Relaxed structures from a DFT study of the reaction SiH3(g) + H* → SiH4(g) (abstraction by a radical) at a surface Si atom on H-covered Si(111)

They can include metastable forms, forms that only their symmetry keeps from distorting, and reference structures, such as a clean host or a free molecule. Many lattices were held, and may come from another functional. Learned potentials proposed many of the starting structures, and made any amorphous part.

A slab (21 H and 73 Si atoms, net moment 1 μB), relaxed in r2SCAN+rVV10 with the first 27 atoms held:
94
Lattice="11.5311 0 0 -5.7655 9.9862 0 0 0 30" pbc="T T F"
H 0 0 6
H 3.844 0 6
H 7.687 0 6
H -1.922 3.329 6
H 1.922 3.329 6
H 5.765 3.329 6
H -3.844 6.657 6
H 0 6.657 6
H 3.844 6.657 6
Si 0 0 7.49
Si 3.844 0 7.49
Si 7.687 0 7.49
Si -1.922 3.329 7.49
Si 1.922 3.329 7.49
Si 5.765 3.329 7.49
Si -3.844 6.657 7.49
Si 0 6.657 7.49
Si 3.844 6.657 7.49
Si 0 2.219 8.275
Si 3.844 2.219 8.275
Si 7.687 2.219 8.275
Si -1.922 5.548 8.275
Si 1.922 5.548 8.275
Si 5.766 5.548 8.275
Si -3.844 8.877 8.275
Si 0 8.877 8.275
Si 3.844 8.877 8.275
Si 0 2.219 10.622
Si 3.844 2.219 10.623
Si 7.688 2.219 10.623
Si -1.921 5.547 10.623
Si 1.923 5.547 10.623
Si 5.766 5.547 10.623
Si -3.843 8.875 10.622
Si 0.002 8.876 10.623
Si 3.845 8.876 10.623
Si 1.922 1.108 11.405
Si 5.766 1.109 11.407
Si 9.61 1.109 11.407
Si 0.001 4.437 11.407
Si 3.845 4.437 11.408
Si 7.688 4.437 11.407
Si -1.92 7.766 11.406
Si 1.925 7.766 11.408
Si 5.767 7.766 11.408
Si 1.924 1.107 13.755
Si 5.768 1.108 13.758
Si 9.611 1.108 13.759
Si 0.003 4.437 13.759
Si 3.847 4.437 13.76
Si 7.69 4.437 13.759
Si -1.919 7.765 13.758
Si 1.925 7.765 13.76
Si 5.768 7.765 13.76
Si -1.919 3.327 14.544
Si 1.925 3.325 14.539
Si 5.769 3.326 14.543
Si -3.84 6.655 14.543
Si 0.003 6.656 14.544
Si 3.847 6.655 14.549
Si -5.762 9.984 14.542
Si -1.92 9.984 14.541
Si 1.924 9.984 14.544
Si -1.919 3.326 16.895
Si 1.926 3.322 16.888
Si 5.769 3.326 16.893
Si -3.839 6.655 16.894
Si 0 6.657 16.895
Si 3.848 6.655 16.903
Si -5.761 9.984 16.891
Si -1.92 9.984 16.891
Si 1.924 9.984 16.894
Si 1.923 5.54 17.643
Si 0.005 2.216 17.653
Si 3.847 2.216 17.654
Si 7.691 2.216 17.655
Si -1.919 5.544 17.657
Si 5.773 5.543 17.656
Si -3.84 8.874 17.655
Si 0.002 8.877 17.655
Si 3.848 8.878 17.656
H 0.008 2.216 19.149
H 3.844 2.217 19.149
H -0.006 8.883 19.15
H 7.69 2.216 19.151
H -1.92 5.544 19.152
H 1.916 5.524 19.153
H 5.783 5.537 19.151
H -3.841 8.875 19.15
H 3.854 8.891 19.151
H 3.905 6.567 20.866
H 1.767 7.744 20.908
Si 2.525 6.572 21.408
H 2.534 6.534 22.892

A slab (21 H and 73 Si atoms, net moment 1 μB), relaxed in r2SCAN+rVV10 with the first 27 atoms held:
94
Lattice="11.5311 0 0 -5.7655 9.9862 0 0 0 30" pbc="T T F"
H 0 0 6
H 3.844 0 6
H 7.687 0 6
H -1.922 3.329 6
H 1.922 3.329 6
H 5.765 3.329 6
H -3.844 6.657 6
H 0 6.657 6
H 3.844 6.657 6
Si 0 0 7.49
Si 3.844 0 7.49
Si 7.687 0 7.49
Si -1.922 3.329 7.49
Si 1.922 3.329 7.49
Si 5.765 3.329 7.49
Si -3.844 6.657 7.49
Si 0 6.657 7.49
Si 3.844 6.657 7.49
Si 0 2.219 8.275
Si 3.844 2.219 8.275
Si 7.687 2.219 8.275
Si -1.922 5.548 8.275
Si 1.922 5.548 8.275
Si 5.766 5.548 8.275
Si -3.844 8.877 8.275
Si 0 8.877 8.275
Si 3.844 8.877 8.275
Si -0.001 2.22 10.623
Si 3.845 2.22 10.623
Si 7.688 2.219 10.622
Si -1.921 5.547 10.623
Si 1.923 5.548 10.625
Si 5.766 5.547 10.623
Si -3.843 8.876 10.618
Si 0.002 8.876 10.624
Si 3.844 8.876 10.623
Si 1.923 1.108 11.399
Si 5.767 1.109 11.407
Si 9.609 1.109 11.407
Si 0.002 4.438 11.411
Si 3.845 4.438 11.411
Si 7.688 4.437 11.408
Si -1.922 7.766 11.403
Si 1.924 7.767 11.412
Si 5.768 7.767 11.403
Si 1.922 1.106 13.747
Si 5.767 1.109 13.759
Si 9.608 1.109 13.759
Si 0.001 4.439 13.765
Si 3.844 4.438 13.765
Si 7.688 4.438 13.759
Si -1.924 7.767 13.753
Si 1.921 7.765 13.766
Si 5.768 7.767 13.753
Si 0.003 0 14.535
Si 3.843 -0.001 14.536
Si 7.687 -0.001 14.548
Si -1.921 3.328 14.546
Si 1.922 3.321 14.54
Si 5.767 3.328 14.546
Si -3.843 6.657 14.542
Si -0.005 6.66 14.547
Si 3.849 6.659 14.545
Si 0.004 0 16.882
Si 3.844 -0.001 16.885
Si 7.686 0 16.9
Si -1.922 3.328 16.896
Si 1.922 3.319 16.894
Si 5.766 3.328 16.897
Si -3.843 6.656 16.892
Si -0.005 6.659 16.905
Si 3.848 6.657 16.903
Si 1.921 5.54 17.581
Si -3.842 8.877 17.65
Si 3.85 8.881 17.648
Si -0.001 2.215 17.655
Si 3.846 2.215 17.655
Si 7.688 2.219 17.66
Si -1.925 5.545 17.662
Si 5.769 5.546 17.66
Si -0.003 8.88 17.66
H -0.001 2.205 19.15
H -3.845 8.881 19.145
H 3.878 8.905 19.142
H 3.844 2.209 19.15
H 7.689 2.219 19.155
H -1.931 5.545 19.157
H 5.776 5.547 19.156
H -0.022 8.895 19.155
H 1.943 7.024 20.216
Si 2.458 7.691 21.438
H 2.166 9.141 21.369
H 3.922 7.482 21.527
H 1.8 7.107 22.63

A slab (21 H and 73 Si atoms, net moment 1 μB), relaxed in r2SCAN+rVV10 with the first 27 atoms held:
94
Lattice="11.5311 0 0 -5.7655 9.9862 0 0 0 30" pbc="T T F"
H 0 0 6
H 3.844 0 6
H 7.687 0 6
H -1.922 3.329 6
H 1.922 3.329 6
H 5.765 3.329 6
H -3.844 6.657 6
H 0 6.657 6
H 3.844 6.657 6
Si 0 0 7.49
Si 3.844 0 7.49
Si 7.687 0 7.49
Si -1.922 3.329 7.49
Si 1.922 3.329 7.49
Si 5.765 3.329 7.49
Si -3.844 6.657 7.49
Si 0 6.657 7.49
Si 3.844 6.657 7.49
Si 0 2.219 8.275
Si 3.844 2.219 8.275
Si 7.687 2.219 8.275
Si -1.922 5.548 8.275
Si 1.922 5.548 8.275
Si 5.766 5.548 8.275
Si -3.844 8.877 8.275
Si 0 8.877 8.275
Si 3.844 8.877 8.275
Si -0.001 2.219 10.622
Si 3.843 2.22 10.623
Si 7.687 2.219 10.622
Si -1.922 5.546 10.623
Si 1.922 5.547 10.625
Si 5.764 5.547 10.623
Si -3.844 8.877 10.618
Si 0.002 8.878 10.623
Si 3.843 8.877 10.622
Si 1.921 1.109 11.402
Si 5.766 1.111 11.408
Si 9.609 1.109 11.408
Si 0.001 4.437 11.411
Si 3.844 4.438 11.413
Si 7.687 4.437 11.408
Si -1.922 7.767 11.397
Si 1.923 7.767 11.411
Si 5.766 7.768 11.402
Si -1.925 7.768 13.745
Si 1.919 1.107 13.752
Si 5.765 1.112 13.76
Si 9.608 1.11 13.76
Si 0 4.438 13.764
Si 3.842 4.438 13.767
Si 7.685 4.436 13.76
Si 1.921 7.766 13.764
Si 5.766 7.769 13.752
Si 7.686 0 14.546
Si 11.53 -0.001 14.542
Si 1.921 3.323 14.546
Si 9.608 3.328 14.546
Si -3.843 6.658 14.531
Si -0.006 6.66 14.539
Si 3.847 6.659 14.546
Si -1.923 9.984 14.53
Si 5.764 3.329 14.555
Si 7.685 0.001 16.897
Si 11.529 0 16.892
Si 1.919 3.323 16.904
Si 5.764 3.329 16.911
Si 9.607 3.329 16.898
Si -3.842 6.659 16.878
Si -0.011 6.662 16.897
Si 3.847 6.66 16.905
Si -1.924 9.981 16.875
Si 1.916 5.55 17.581
Si -3.843 8.875 17.645
Si -0.004 2.216 17.661
Si 3.841 2.205 17.651
Si 7.688 2.218 17.663
Si -1.928 5.548 17.655
Si 5.774 5.554 17.656
Si -0.005 8.881 17.654
Si 3.842 8.88 17.661
H 3.833 2.151 19.145
H 5.813 5.585 19.149
H -3.835 8.872 19.141
H -0.015 8.887 19.149
H -0.005 2.21 19.156
H 7.695 2.213 19.158
H -1.937 5.554 19.151
H 3.847 8.884 19.156
H 3.355 4.731 20.104
H 5.283 3.562 20.996
Si 3.975 4.171 21.332
H 3.078 3.14 21.903
H 4.174 5.261 22.316
